Relaxed structures from a DFT study of rock-salt MgO; (111) film clamped to the lattice of VN

They can include metastable forms, forms that only their symmetry keeps from distorting, and reference structures, such as a clean host or a free molecule. Many lattices were held, and may come from another functional. Learned potentials proposed many of the starting structures, and made any amorphous part.

A crystal, started in the rock salt structure (MgO), relaxed in PBEsol while clamped as a (111) film:
{"group": "R-3m", "cell": {"a": 2.881, "c": 7.377}, "sites": [["Mg", "3a", 0, 0, 0], ["O", "3b", 0, 0, 0.5]]}

A crystal, started in the rock salt structure (MgO), relaxed in r2SCAN+rVV10 while clamped as a (111) film:
{"group": "R-3m", "cell": {"a": 2.896, "c": 7.307}, "sites": [["Mg", "3a", 0, 0, 0], ["O", "3b", 0, 0, 0.5]]}

A crystal, started in the rock salt structure (MgO), relaxed in LDA while clamped as a (111) film:
{"group": "R-3m", "cell": {"a": 2.86, "c": 7.286}, "sites": [["Mg", "3a", 0, 0, 0], ["O", "3b", 0, 0, 0.5]]}
